Relaxed structures from a DFT study of the reaction Si-C + H2O → Si-OH + H-C of one molecule with one Si-C bond in organosilicate glass (SiCOH) with CH2 as a quarter of its bridges (modelled as Si32C16O48H32)

They can include metastable forms, forms that only their symmetry keeps from distorting, and reference structures, such as a clean host or a free molecule. Many lattices were held, and may come from another functional. Learned potentials proposed many of the starting structures, and made any amorphous part.

A cell of the film with the gas or its products, at a minimum along the reaction's path (16 C, 34 H, 49 O and 32 Si atoms), relaxed in r2SCAN+rVV10:
131
Lattice="12.08 0.0068 0.0927 0.0092 11.5785 -0.2185 0.0942 -0.2168 11.8765" pbc="T T T"
O 9.313 9.707 -0.087
H 6.492 4.418 0.001
O 11.435 1.341 0.093
O 8.782 7.154 0.112
O 8.555 0.613 0.238
H 7.091 8.327 0.275
O 2.422 2.022 0.427
H 10.344 3.984 0.412
O 6.209 8.728 0.35
H 1.277 9.524 0.429
C 6.665 5.366 0.527
Si 8.512 5.619 0.72
H 3.92 6.674 0.813
O 11.211 7.961 0.782
Si 1.552 3.255 1.031
Si 3.296 0.807 1.061
O 4.762 1.331 1.439
H 2.51 8.926 1.536
C 1.478 9.292 1.473
Si 11.435 1.434 1.716
Si 8.299 1.004 1.807
O 7.178 2.201 1.788
O 0.353 2.675 1.948
O 2.454 4.194 1.946
C 4.043 6.437 1.881
O 1.107 6.508 1.871
Si 0.292 7.934 1.859
Si 5.572 5.365 2.047
H 6.944 10.594 1.964
O 12.02 0.036 2.295
O 2.581 0.249 2.406
Si 5.683 2.26 2.436
O 5.204 3.804 2.394
Si 2.439 5.729 2.444
H 4.283 7.393 2.366
Si 1.31 10.845 2.431
C 9.829 1.761 2.515
H 9.659 2.844 2.518
C 9.135 5.768 2.487
H 9.697 6.71 2.49
C 7.661 11.154 2.587
H 9.873 4.991 2.724
H 8.483 10.454 2.801
O 6.4 5.979 3.329
H 10.718 8.882 3.521
H 9.93 1.466 3.569
C 11.611 8.247 3.627
Si 7.922 5.827 3.889
O 1.199 10.533 4.025
C 5.698 1.549 4.142
O 2.285 5.592 4.061
H 11.291 7.306 4.093
H 4.875 10.135 4.176
Si 6.79 0.038 4.4
H 4.674 1.316 4.463
O 2.135 8.155 4.622
Si 0.769 9.085 4.649
O 8.071 4.383 4.675
H 7.991 8.157 4.74
H 6.296 9.239 4.652
H 6.05 2.344 4.814
C 5.769 10.186 4.822
C 8.223 7.169 5.154
Si 2.234 6.654 5.253
H 9.31 7.18 5.348
O 7.998 0.346 5.507
Si 8.359 4.103 6.242
O 0.913 6.457 6.182
O 3.542 6.476 6.164
H 0.573 1.848 6.282
C 0.202 9.229 6.401
H 0.822 3.584 6.505
O 9.97 3.999 6.497
H 11.27 9.657 6.534
Si 5.109 10.2 6.54
O 7.693 2.688 6.675
Si 8.382 1.22 6.804
Si 7.496 6.875 6.849
O 4.083 8.964 6.812
H 0.874 9.92 6.929
O 4.292 0.015 7.01
O 9.987 1.439 6.982
C 0.444 2.675 6.993
O 5.905 7.116 6.981
O 7.705 5.276 7.121
Si 4.357 7.413 7.193
Si 0.288 7.565 7.215
Si 10.719 2.856 7.402
O 10.912 7.001 7.686
H 8.553 8.883 7.748
O 6.239 10.112 7.739
O 7.893 0.528 8.165
C 8.311 7.897 8.162
O 2.912 1.795 8.287
Si 3.885 0.531 8.505
Si 1.428 2.399 8.529
O 1.259 7.677 8.504
O 3.842 7.114 8.707
Si 6.813 11.242 8.775
Si 9.786 7.086 8.851
O 10.384 3.194 8.98
H 7.57 8.058 8.955
O 3.057 10.9 8.994
H 10.621 10.347 9.074
H 9.985 0.406 9.24
O 1.705 3.861 9.181
H 5.808 1.836 9.33
O 9.324 5.603 9.318
C 5.431 0.818 9.498
O 0.606 1.406 9.524
Si 2.471 7.408 9.531
C 10.402 11.223 9.699
Si 10.244 4.463 10.008
O 7.629 10.511 9.995
O 11.697 5.208 10.142
O 10.486 7.861 10.109
Si 1.147 4.806 10.358
O 2.684 8.733 10.44
Si 2.541 10.347 10.415
O 2.079 6.135 10.467
Si 11.952 0.354 10.607
H 5.207 0.736 10.567
O 0.982 10.755 10.626
Si 9.019 10.786 10.86
H 6.292 9.187 11.534
H 8.926 3.172 11.62
O 3.459 10.989 11.6
O 1.095 3.943 11.707
C 9.574 4.057 11.675
H 6.413 5.944 11.728
Si 10.057 8.002 11.666

A cell of the film after the reaction (16 C, 34 H, 49 O and 32 Si atoms), relaxed in r2SCAN+rVV10:
131
Lattice="12.08 0.0068 0.0927 0.0092 11.5785 -0.2185 0.0942 -0.2168 11.8765" pbc="T T T"
O 8.707 7.056 0.022
Si 8.116 5.513 0.114
O 8.595 0.533 0.174
C 6.245 5.676 0.225
H 1.049 9.526 0.391
O 2.441 2.031 0.678
Si 3.406 0.794 1.048
Si 1.623 3.355 1.11
H 3.731 6.876 1.134
O 10.945 7.948 1.073
O 4.899 1.316 1.28
H 2.359 8.865 1.356
C 1.353 9.298 1.414
Si 11.453 1.529 1.549
O 0.154 2.937 1.642
C 8.849 4.798 1.65
H 9.947 4.844 1.604
Si 8.332 0.898 1.745
O 7.278 2.16 1.734
H 8.55 3.75 1.684
H 6.77 10.65 1.836
Si 5.487 5.42 1.917
O 0.255 0.278 1.995
O 1.002 6.549 1.984
Si 0.188 7.983 1.99
O 5.247 3.811 2.131
C 3.921 6.452 2.134
Si 5.752 2.281 2.291
O 2.294 4.181 2.305
Si 1.433 10.897 2.319
O 2.867 0.064 2.385
C 9.899 1.514 2.526
H 9.551 7.326 2.504
C 7.541 11.099 2.483
Si 2.28 5.758 2.671
H 8.256 10.295 2.71
H 4.193 7.314 2.762
H 9.716 2.523 2.916
O 6.595 5.906 3.032
Si 8.214 5.66 3.133
O 8.957 7.11 3.236
H 10.114 0.889 3.404
H 10.766 9.055 3.694
C 11.653 8.412 3.789
O 1.259 10.711 3.914
C 5.672 1.621 4.012
H 4.642 10.327 4.158
Si 6.684 0.054 4.287
H 4.628 1.437 4.299
O 2.008 5.761 4.276
H 11.322 7.517 4.33
H 6.044 9.291 4.408
O 8.455 4.79 4.48
H 6.049 2.396 4.692
O 2.215 8.36 4.7
Si 0.868 9.328 4.664
C 5.598 10.248 4.7
H 7.289 7.721 4.956
O 7.892 0.344 5.392
Si 2.175 6.884 5.406
H 8.934 7.743 5.57
C 7.891 7.916 5.845
Si 8.62 4.269 5.986
H 7.797 8.971 6.115
H 0.755 1.599 6.222
O 7.865 2.839 6.218
O 3.542 6.546 6.185
H 1.007 3.346 6.255
O 10.204 3.991 6.26
O 0.892 6.918 6.413
C 0.43 9.751 6.387
Si 5.151 10.217 6.482
H 11.593 10.354 6.533
Si 8.394 1.336 6.557
O 10.023 1.405 6.664
C 0.58 2.505 6.817
H 1.262 10.335 6.802
O 4.333 8.888 6.932
O 4.226 -0.038 6.995
O 7.956 5.311 7.013
Si 10.848 2.757 7.123
Si 7.439 6.843 7.264
Si 0.268 8.169 7.281
Si 4.346 7.327 7.354
O 5.823 6.741 7.494
O 6.415 10.284 7.529
O 10.776 7.934 7.666
O 7.867 0.859 8.01
O 2.959 1.836 8.339
Si 3.875 0.512 8.493
Si 1.432 2.386 8.452
Si 6.897 11.417 8.603
O 10.508 3.033 8.707
O 10.318 5.607 8.693
O 3.546 7.091 8.742
O 1.107 8.219 8.655
C 8.211 7.478 8.813
Si 10.012 7.179 8.883
H 7.968 8.544 8.891
H 10.688 10.239 9.015
O 3.031 10.875 8.962
H 10.024 0.283 9.084
O 1.507 3.891 9.082
H 5.711 1.886 9.34
C 5.442 0.826 9.436
O 0.631 1.369 9.434
Si 2.237 7.539 9.574
C 10.45 11.145 9.588
H 7.928 4.291 9.74
Si 10.287 4.323 9.68
H 7.735 6.988 9.67
O 7.717 10.637 9.778
O 1.6 6.254 10.317
O 10.715 7.655 10.287
Si 1.07 4.721 10.402
Si 2.535 10.362 10.407
Si 11.951 0.338 10.511
H 5.274 0.637 10.502
C 8.673 4.197 10.545
O 2.695 8.749 10.563
O 0.984 10.78 10.63
O 11.546 4.554 10.697
Si 9.046 10.751 10.74
H 8.559 3.173 10.938
H 5.852 4.779 11.39
O 3.485 11.069 11.512
O 9.336 9.4 11.628
O 1.756 4.096 11.704
Si 9.991 7.912 11.712
O 11.435 1.144 11.817
H 6.098 6.478 11.763

A cell of the film after the gas was taken out (16 C, 32 H, 48 O and 32 Si atoms), relaxed in r2SCAN+rVV10:
128
Lattice="12.08 0.0068 0.0927 0.0092 11.5785 -0.2185 0.0942 -0.2168 11.8765" pbc="T T T"
O 9.319 9.695 -0.097
O 11.431 1.339 0.091
O 8.832 7.109 0.076
O 8.555 0.596 0.227
O 2.411 2.018 0.421
H 10.322 3.931 0.386
H 1.307 9.517 0.433
C 6.668 5.389 0.505
Si 8.523 5.605 0.699
H 3.897 6.66 0.79
O 11.229 7.972 0.758
Si 1.541 3.252 1.025
Si 3.283 0.804 1.058
O 4.75 1.326 1.435
C 1.484 9.293 1.482
H 2.513 8.927 1.572
Si 11.426 1.431 1.714
Si 8.293 0.996 1.789
O 7.171 2.192 1.765
Si 0.29 7.935 1.847
O 0.344 2.674 1.946
O 2.449 4.19 1.935
C 4.041 6.433 1.858
O 1.11 6.509 1.866
H 6.886 10.636 1.938
Si 5.577 5.364 2.023
O 12.012 0.035 2.297
O 2.57 0.255 2.408
Si 5.68 2.258 2.418
O 5.208 3.804 2.367
Si 2.437 5.725 2.433
H 4.268 7.388 2.35
Si 1.302 10.847 2.434
C 9.817 1.75 2.512
H 9.642 2.832 2.526
C 9.138 5.76 2.47
H 9.696 6.704 2.464
C 7.631 11.15 2.567
H 9.878 4.987 2.716
H 8.429 10.417 2.756
O 6.399 5.987 3.303
H 10.713 8.874 3.512
H 9.917 1.445 3.563
C 11.606 8.241 3.615
Si 7.923 5.828 3.868
O 1.19 10.531 4.027
C 5.699 1.56 4.13
O 2.304 5.591 4.05
H 11.289 7.297 4.078
H 4.841 10.163 4.184
Si 6.778 0.041 4.391
H 4.675 1.342 4.463
O 2.131 8.152 4.615
Si 0.761 9.078 4.643
H 6.261 9.243 4.632
O 8.066 4.384 4.652
H 7.959 8.158 4.719
H 6.068 2.356 4.791
C 5.747 10.195 4.814
C 8.21 7.174 5.132
Si 2.234 6.65 5.245
H 9.296 7.204 5.323
O 7.994 0.339 5.487
Si 8.365 4.099 6.216
O 0.905 6.443 6.16
O 3.535 6.474 6.166
H 0.574 1.817 6.282
C 0.189 9.212 6.393
H 0.829 3.554 6.484
O 9.976 3.986 6.464
H 11.255 9.637 6.524
Si 5.104 10.2 6.539
O 7.693 2.687 6.644
Si 8.376 1.217 6.785
Si 7.496 6.872 6.834
O 4.084 8.958 6.809
H 0.857 9.904 6.926
O 4.283 0.012 7.013
O 9.982 1.431 6.963
C 0.446 2.653 6.981
O 5.903 7.1 6.98
O 7.719 5.274 7.099
Si 4.356 7.407 7.193
Si 0.279 7.545 7.2
Si 10.718 2.846 7.38
O 10.908 6.971 7.671
H 8.572 8.876 7.72
O 6.241 10.107 7.725
O 7.874 0.537 8.144
C 8.316 7.896 8.14
O 2.914 1.795 8.297
Si 3.883 0.526 8.511
Si 1.425 2.393 8.525
O 1.257 7.658 8.483
O 3.841 7.111 8.709
Si 9.784 7.078 8.838
Si 6.816 11.233 8.767
H 7.58 8.076 8.932
O 10.379 3.192 8.954
O 3.047 10.897 8.995
H 10.629 10.348 9.063
H 9.981 0.403 9.236
O 1.69 3.861 9.169
H 5.806 1.822 9.346
O 9.314 5.598 9.308
C 5.43 0.802 9.502
O 0.605 1.406 9.527
Si 2.461 7.4 9.521
C 10.404 11.22 9.691
Si 10.231 4.451 9.993
O 7.65 10.505 9.965
O 11.681 5.199 10.14
O 10.493 7.865 10.082
Si 1.132 4.801 10.35
O 2.669 8.725 10.433
Si 2.53 10.341 10.414
O 2.068 6.13 10.461
Si 11.947 0.351 10.605
H 5.21 0.705 10.571
O 0.974 10.751 10.628
Si 9.021 10.768 10.847
H 8.897 3.146 11.586
Si 10.063 7.992 11.644
O 3.444 10.979 11.605
O 1.086 3.939 11.7
C 9.556 4.023 11.653
H 6.448 6 11.729
H 6.563 4.251 11.817

A cell of the film with the gas or its products, at a minimum along the reaction's path (16 C, 34 H, 49 O and 32 Si atoms), relaxed in r2SCAN+rVV10:
131
Lattice="11.8382 0.1619 0.2626 0.1612 11.999 0.07 0.2624 0.0721 12.0268" pbc="T T T"
O 7.992 4.086 0.429
H 9.813 10.029 0.709
O 4.77 1.445 0.797
H 1.422 0.973 0.898
O 8.284 6.624 0.903
O 2.395 9.841 0.988
H 7.378 11.535 0.977
H 4.07 3.861 1.405
Si 8.514 8.116 1.536
Si 8.005 5.19 1.627
Si 5.887 9.687 1.556
H 7.276 2.488 1.727
C 6.668 11.347 1.792
O 7.047 8.643 2.004
Si 5.585 0.898 2.115
H 1.06 4.854 2.166
H 10.273 4.832 2.398
O 6.568 5.126 2.37
C 4.048 4.06 2.485
H 2.474 7.367 2.479
O 4.584 9.51 2.504
Si 2.966 9.676 2.49
C 6.67 2.284 2.617
H 3.888 5.147 2.589
H 7.294 11.181 2.686
H 10.617 8.163 2.76
O 2.301 1.706 2.923
H 0.213 3.459 2.85
C 9.312 4.965 2.917
C 0.998 4.199 3.045
H 1.085 8.295 3.035
Si 5.799 3.861 3.13
C 9.571 8.014 3.068
C 2.171 8.178 3.159
Si 2.596 3.284 3.307
O 2.55 11.035 3.273
O 4.581 0.547 3.371
H 7.358 1.98 3.411
H 9.149 4.061 3.521
Si 2.992 0.445 3.715
H 9.33 8.862 3.724
Si 9.597 6.426 4.05
Si 0.578 5.183 4.541
O 11.12 6.294 4.642
O 2.96 3.308 4.908
Si 2.434 7.603 4.871
C 6.023 4.08 4.977
H 7.024 4.541 5.043
O 1.843 6.098 4.958
H 6.602 0.641 5.142
H 5.312 4.844 5.333
O 8.587 6.472 5.337
O 4.007 7.538 5.278
C 2.639 0.589 5.505
H 8.066 1.599 5.462
H 1.561 0.41 5.621
O 0.282 4.157 5.787
H 8.819 10.589 5.824
C 7.121 1.25 5.897
O 1.676 8.588 5.905
O 9.447 3.325 6.014
Si 3.076 2.249 6.143
H 10.352 3.667 6.106
O 6.47 7.744 6.143
H 3.305 11.785 6.113
Si 6.091 2.744 6.277
Si 4.925 7.989 6.521
Si 7.844 7.049 6.649
O 4.584 2.276 6.721
H 9.915 11.602 6.737
C 9.047 10.93 6.846
H 9.094 3.305 6.915
O 4.648 9.545 6.866
O 11.155 9.043 7.232
O 2.044 2.805 7.278
Si 0.957 3.994 7.254
Si 0.897 8.942 7.265
O 8.731 8.155 7.41
Si 7.676 12.093 7.355
O 6.773 3.386 7.626
O 1.664 5.378 7.707
O 7.5 5.897 7.733
Si 9.665 9.434 7.747
O 1.28 10.466 7.684
O 4.543 7.146 7.84
O 6.29 11.34 7.751
Si 4.973 10.524 8.123
O 1.31 7.875 8.428
O 3.673 11.45 8.371
O 11.582 3.843 8.546
O 8.008 0.864 8.648
Si 6.858 4.672 8.578
Si 2.132 11.189 8.872
Si 1.59 6.372 8.994
O 5.371 5.046 9.129
O 1.393 0.662 9.203
Si 4.582 6.449 9.292
H 3.853 2.25 9.397
O 9.793 9.651 9.364
O 5.213 9.69 9.476
O 7.798 4.324 9.838
O 3.036 6.286 9.756
Si 7.657 0.743 10.219
Si 11.634 4.141 10.155
H 11.187 6.51 10.218
H 2.667 9.197 10.203
O 7.548 8.842 10.325
C 2.057 10.096 10.337
C 3.553 2.158 10.449
C 12.102 5.928 10.404
O 5.377 7.309 10.41
O 6.065 0.762 10.476
Si 1.77 1.61 10.512
O 0.865 2.964 10.547
H 1.017 9.769 10.471
Si 5.957 8.808 10.595
Si 8.836 9.774 10.676
O 10.192 3.831 10.778
H 3.627 3.164 10.883
O 8.405 11.338 10.864
O 8.333 1.984 11.009
Si 8.626 3.58 11.005
H 0.55 5.95 11.185
Si 4.692 1.003 11.314
O 4.134 11.555 11.561
Si 2.613 11.006 11.819
H 0.347 0.299 12.022
C 1.421 0.531 11.992
H 10.508 8.587 11.97
O 5.687 9.356 12.076
C 9.645 9.215 12.247

A cell of the film with the gas or its products, at a minimum along the reaction's path (16 C, 34 H, 49 O and 32 Si atoms), relaxed in r2SCAN+rVV10:
131
Lattice="11.8382 0.1619 0.2626 0.1612 11.999 0.07 0.2624 0.0721 12.0268" pbc="T T T"
H 0.188 0.367 0.02
O 5.44 9.351 0.245
O 8.124 4.162 0.296
C 9.292 9.36 0.352
O 4.842 1.514 0.775
H 1.529 1.099 0.922
O 8.323 6.742 0.872
H 9.496 10.312 0.862
H 7.356 11.636 0.906
O 2.512 9.931 1.049
H 3.969 3.792 1.203
Si 8 5.266 1.495
Si 8.532 8.194 1.61
Si 5.959 9.789 1.718
H 7.29 2.601 1.792
C 6.756 11.46 1.809
Si 5.617 0.992 2.122
O 6.482 5.216 2.052
H 0.969 4.906 2.152
H 3.721 5.188 2.241
O 7.091 8.714 2.176
C 3.946 4.108 2.252
H 10.159 4.749 2.449
H 2.734 7.412 2.531
C 6.612 2.436 2.642
Si 3.038 9.756 2.568
H 7.482 11.363 2.632
O 4.662 9.679 2.681
H 0.166 3.486 2.841
H 10.676 8.036 2.751
O 2.264 1.733 2.909
Si 5.692 4.05 2.93
C 9.181 4.976 2.902
C 0.952 4.231 3.017
H 1.247 8.225 2.995
C 9.632 7.989 3.1
Si 2.564 3.331 3.197
C 2.331 8.197 3.186
O 4.562 0.597 3.308
O 2.521 11.077 3.356
H 7.236 2.202 3.508
H 8.898 4.081 3.475
Si 2.993 0.502 3.716
H 9.501 8.852 3.768
Si 9.551 6.395 4.07
Si 0.571 5.161 4.559
C 5.785 4.596 4.734
H 6.593 5.339 4.739
O 11.035 6.168 4.715
O 3.038 3.396 4.765
H 7.719 0.313 4.912
O 1.786 6.165 4.925
Si 2.478 7.623 4.916
H 4.86 5.127 4.988
O 8.518 6.456 5.347
H 7.032 10.808 5.407
H 6.031 0.361 5.459
C 2.776 0.697 5.52
O 7.597 2.629 5.526
O 4.002 7.465 5.472
C 7.157 11.873 5.669
H 1.715 0.544 5.755
O 0.453 4.109 5.798
O 1.729 8.671 5.893
Si 3.313 2.373 6.003
Si 6.199 3.347 6.015
H 3.494 11.911 6.108
O 6.486 7.843 6.19
O 4.918 2.359 6.275
H 8.2 2.47 6.264
H 9.724 11.037 6.253
Si 7.885 7.174 6.655
Si 4.952 7.973 6.67
O 4.613 9.515 7.039
O 2.433 2.984 7.236
Si 1.19 4.029 7.232
O 8.864 8.31 7.214
Si 1.099 8.983 7.338
C 9.454 11.036 7.319
Si 7.739 11.759 7.418
O 6.605 3.813 7.507
O 11.353 8.928 7.466
O 1.788 5.474 7.671
O 1.436 10.532 7.715
H 10.138 11.741 7.811
O 7.592 6.172 7.889
Si 9.866 9.361 7.915
O 4.734 7.121 8.023
O 6.529 10.924 8.145
Si 5.013 10.43 8.325
O 7.771 1.023 8.418
O 1.665 7.95 8.463
O 3.82 11.522 8.461
O 11.88 3.777 8.56
Si 6.964 4.877 8.631
Si 2.248 11.287 8.92
Si 1.739 6.409 8.999
O 1.514 0.774 9.214
H 3.965 2.26 9.358
O 5.58 5.133 9.437
Si 4.683 6.469 9.505
O 9.843 9.296 9.544
O 8.052 4.34 9.674
O 4.992 9.601 9.7
O 3.123 6.212 9.848
Si 7.696 0.809 10.041
H 11.25 6.529 10.008
Si 11.811 4.177 10.14
C 0.327 5.838 10.055
H 2.576 9.264 10.271
C 3.694 2.213 10.42
O 7.457 8.965 10.417
C 2.061 10.217 10.4
O 6.162 0.734 10.508
Si 1.909 1.704 10.54
H 0.988 10.004 10.512
O 8.578 11.407 10.532
O 1.056 3.089 10.634
O 10.37 3.789 10.729
O 5.361 7.328 10.697
Si 8.822 9.797 10.71
O 8.428 2.02 10.832
H 3.808 3.227 10.821
Si 5.895 8.847 10.797
Si 8.789 3.602 10.895
H 0.502 6.096 11.107
Si 4.787 1.042 11.305
O 4.205 11.613 11.572
Si 2.685 11.091 11.874
C 1.531 0.64 12.027
H 10.547 9 12.168

A cell of the film after the reaction (16 C, 34 H, 49 O and 32 Si atoms), relaxed in r2SCAN+rVV10:
131
Lattice="11.8382 0.1619 0.2626 0.1612 11.999 0.07 0.2624 0.0721 12.0268" pbc="T T T"
O 8.011 4.152 0.212
O 5.625 9.599 0.213
C 9.286 9.318 0.3
O 5.011 1.536 0.754
O 8.286 6.716 0.827
H 9.49 10.276 0.797
H 1.406 0.98 0.946
O 2.57 9.839 1.013
H 7.522 11.678 1.069
H 3.989 3.732 1.198
Si 7.953 5.239 1.441
Si 8.546 8.158 1.569
Si 6.058 9.858 1.749
C 6.87 11.508 1.937
H 7.39 2.632 2.009
H 0.937 4.896 2.142
O 6.455 5.216 2.055
Si 5.683 1.023 2.159
C 3.929 4.083 2.234
H 3.689 5.158 2.174
O 7.133 8.716 2.17
H 10.148 4.752 2.361
Si 3.101 9.716 2.539
H 2.861 7.362 2.578
O 4.724 9.683 2.649
H 10.709 7.921 2.664
O 2.252 1.71 2.848
C 6.616 2.474 2.773
H 0.137 3.472 2.823
C 9.168 4.941 2.827
H 7.537 11.422 2.808
Si 5.657 4.079 2.962
C 0.928 4.211 2.999
C 9.671 7.926 3.033
H 1.347 8.156 2.962
Si 2.537 3.306 3.165
C 2.422 8.158 3.2
O 4.558 0.604 3.27
O 2.545 11.051 3.277
H 8.919 4.031 3.39
Si 2.987 0.483 3.655
H 7.136 2.243 3.707
H 9.59 8.803 3.691
Si 9.531 6.349 4.021
Si 0.548 5.13 4.551
O 2.986 3.355 4.74
C 5.674 4.667 4.747
O 10.996 6.107 4.702
H 6.466 5.427 4.773
H 8.044 0.656 4.944
O 1.748 6.153 4.915
Si 2.484 7.591 4.941
H 4.733 5.19 4.952
H 7.356 11.104 5.187
H 6.301 0.615 5.329
O 8.481 6.446 5.281
C 7.264 0.136 5.503
C 2.739 0.652 5.457
O 3.972 7.389 5.576
H 1.675 0.497 5.676
O 0.434 4.081 5.792
O 7.549 2.937 5.87
O 1.722 8.655 5.889
Si 3.27 2.32 5.968
H 3.449 11.858 6.04
Si 6.026 3.492 6.116
O 4.876 2.327 6.222
O 6.466 7.769 6.245
H 9.805 11.013 6.235
Si 7.895 7.115 6.637
H 8.005 2.626 6.664
Si 4.943 7.938 6.74
O 4.604 9.49 7.051
O 2.394 2.913 7.212
Si 1.169 3.978 7.224
O 8.868 8.274 7.168
Si 1.104 8.938 7.347
C 9.506 11.007 7.293
Si 7.834 11.828 7.344
O 11.361 8.868 7.477
O 6.027 4.082 7.63
O 1.79 5.41 7.673
O 1.432 10.489 7.728
H 10.207 11.681 7.807
O 7.688 6.069 7.86
Si 9.866 9.318 7.884
O 6.527 11.021 7.896
O 4.757 7.152 8.139
Si 5.048 10.513 8.236
O 7.84 1.031 8.415
O 3.818 11.566 8.371
O 1.681 7.89 8.459
O 11.863 3.724 8.554
Si 6.879 4.931 8.689
Si 2.279 11.267 8.896
Si 1.74 6.345 9
O 1.509 0.73 9.229
H 3.89 2.365 9.457
O 7.951 4.091 9.541
O 9.815 9.259 9.511
Si 4.654 6.577 9.648
O 5.139 9.823 9.677
O 5.773 5.423 9.766
O 3.115 6.13 9.864
Si 7.662 0.77 10.027
C 0.317 5.78 10.049
H 11.247 6.482 10
Si 11.758 4.124 10.131
H 2.75 9.249 10.227
O 6.096 0.784 10.394
O 7.448 8.806 10.381
C 2.181 10.169 10.364
C 3.621 2.235 10.514
H 1.123 9.884 10.47
O 8.438 11.313 10.496
Si 1.85 1.646 10.579
O 0.939 2.994 10.667
O 10.283 3.8 10.676
Si 8.774 9.716 10.671
Si 8.714 3.527 10.848
O 5.058 7.598 10.835
Si 5.895 8.977 10.806
O 8.429 1.922 10.881
H 3.673 3.231 10.972
H 0.489 6.037 11.102
Si 4.793 1.076 11.322
O 4.206 11.664 11.655
Si 2.713 11.042 11.875
H 0.399 0.28 11.997
C 1.469 0.531 12.029
H 10.537 8.963 12.096

A cell of the film after the gas was taken out (16 C, 32 H, 48 O and 32 Si atoms), relaxed in r2SCAN+rVV10:
128
Lattice="11.8382 0.1619 0.2626 0.1612 11.999 0.07 0.2624 0.0721 12.0268" pbc="T T T"
O 8.046 4.067 0.459
H 9.836 10.018 0.727
O 4.776 1.432 0.809
H 1.368 0.945 0.876
O 8.32 6.611 0.924
O 2.363 9.824 0.974
H 7.415 11.53 1.045
H 4.09 3.861 1.38
Si 5.881 9.696 1.544
Si 8.03 5.18 1.645
Si 8.51 8.11 1.553
H 7.26 2.486 1.725
C 6.674 11.342 1.831
O 7.023 8.624 1.965
Si 5.583 0.893 2.133
H 1.075 4.865 2.139
H 10.286 4.825 2.439
O 6.585 5.124 2.372
C 4.055 4.064 2.458
H 2.466 7.365 2.473
O 4.569 9.508 2.475
Si 2.951 9.671 2.471
C 6.665 2.287 2.624
H 3.887 5.151 2.557
H 7.263 11.16 2.747
H 0.223 3.463 2.806
O 2.304 1.706 2.887
H 10.549 8.278 2.89
C 1.005 4.203 3.012
C 9.323 4.963 2.951
H 1.079 8.287 3.037
Si 5.794 3.868 3.126
C 9.505 8.034 3.133
C 2.166 8.175 3.155
O 2.541 11.037 3.245
Si 2.6 3.284 3.275
O 4.574 0.545 3.383
H 7.364 1.989 3.41
H 9.153 4.05 3.54
Si 2.977 0.445 3.696
H 9.156 8.839 3.795
Si 9.61 6.429 4.084
Si 0.589 5.172 4.521
O 11.155 6.323 4.612
O 2.973 3.299 4.872
O 1.869 6.077 4.929
Si 2.437 7.588 4.862
C 5.996 4.105 4.977
H 6.97 4.62 5.049
H 6.856 0.766 5.094
H 5.25 4.84 5.318
O 4.012 7.537 5.267
O 8.638 6.405 5.408
C 2.594 0.593 5.478
H 1.511 0.44 5.58
H 8.204 1.79 5.609
O 0.284 4.141 5.746
H 8.873 10.64 5.837
C 7.243 1.362 5.932
O 1.668 8.556 5.906
Si 3.07 2.243 6.112
O 6.474 7.663 6.135
H 3.236 11.779 6.094
Si 6.085 2.774 6.284
Si 4.937 7.971 6.51
O 4.593 2.222 6.658
Si 7.858 7.024 6.686
O 4.713 9.539 6.834
H 9.961 11.616 6.797
C 9.075 10.963 6.87
Si 0.935 3.985 7.215
O 11.143 9.045 7.229
Si 7.551 0.143 7.295
O 2.061 2.824 7.252
Si 0.888 8.927 7.26
O 8.704 8.188 7.407
O 6.285 11.419 7.645
O 6.692 3.423 7.654
O 1.625 5.379 7.682
O 1.287 10.451 7.666
O 7.53 5.903 7.805
O 4.521 7.16 7.84
Si 9.661 9.445 7.758
Si 5.017 10.549 8.069
O 3.689 11.43 8.33
O 1.279 7.867 8.433
O 11.577 3.809 8.516
Si 6.846 4.681 8.627
O 8.01 0.856 8.694
Si 2.153 11.172 8.845
Si 1.556 6.355 8.98
O 1.418 0.645 9.176
O 5.371 5.093 9.181
Si 4.548 6.478 9.301
H 3.861 2.245 9.409
O 9.789 9.643 9.377
O 5.328 9.753 9.429
O 3.002 6.278 9.743
O 7.756 4.28 9.891
Si 11.621 4.108 10.121
H 11.149 6.474 10.191
H 2.719 9.191 10.184
Si 7.646 0.715 10.26
C 2.086 10.075 10.308
C 12.068 5.899 10.383
O 5.302 7.379 10.414
O 7.572 8.78 10.37
H 1.053 9.72 10.423
O 6.051 0.738 10.49
Si 1.768 1.594 10.493
C 3.55 2.151 10.459
O 0.863 2.946 10.519
Si 5.97 8.84 10.584
O 10.184 3.772 10.746
Si 8.843 9.744 10.701
H 3.612 3.157 10.892
O 8.382 11.3 10.892
Si 8.625 3.542 11.027
O 8.316 1.947 11.07
H 0.504 5.918 11.167
Si 4.682 0.994 11.329
O 4.111 11.556 11.576
Si 2.592 10.99 11.804
H 0.313 0.277 11.964
C 1.387 0.508 11.961
H 10.527 8.567 12.001
O 5.692 9.424 12.048
C 9.667 9.201 12.272
